Relaxed structures: Fm-3m Pb(111) on Fm-3m SnF3(111)

6 cells of Pb(111) on 2 of SnF3(111), with [1-21] along [1-10]; the film is strained by +1.0% and +1.0% in the plane and −1.0% along its normal. The learned potential PET-MAD placed the film on the substrate, for up to three pairs of terminations. DFT then relaxed up to 6 Å on each side of the interface, with the rest of the substrate held and the rest of the film rigid, and the same atoms of each slab alone.

The strained slab of Fm-3m Pb(111) alone (Pb30), relaxed in r2SCAN+rVV10:
30
Lattice="-3.0698 5.317 0 -9.2093 -5.317 0 0 0 25.6" pbc="T T F"
Pb -8.47 -3.454 7.302
Pb -5.401 -1.682 7.302
Pb -8.472 0.093 7.302
Pb -2.331 0.09 7.302
Pb -5.402 1.866 7.302
Pb -2.333 3.638 7.302
Pb -6.435 -3.434 9.958
Pb -9.504 -1.663 9.957
Pb -3.366 -1.662 9.958
Pb -6.435 0.109 9.958
Pb -0.296 0.11 9.958
Pb -3.365 1.881 9.957
Pb -7.467 -1.646 12.788
Pb -10.537 0.127 12.788
Pb -4.397 0.127 12.788
Pb -7.467 1.899 12.788
Pb -1.328 1.899 12.788
Pb -4.397 3.671 12.788
Pb -8.496 -3.419 15.685
Pb -5.426 -1.647 15.685
Pb -8.496 0.126 15.685
Pb -2.357 0.126 15.685
Pb -5.426 1.898 15.685
Pb -2.357 3.67 15.685
Pb -6.445 -3.412 18.407
Pb -9.515 -1.64 18.407
Pb -3.375 -1.64 18.407
Pb -6.445 0.133 18.407
Pb -0.305 0.133 18.407
Pb -3.375 1.905 18.407
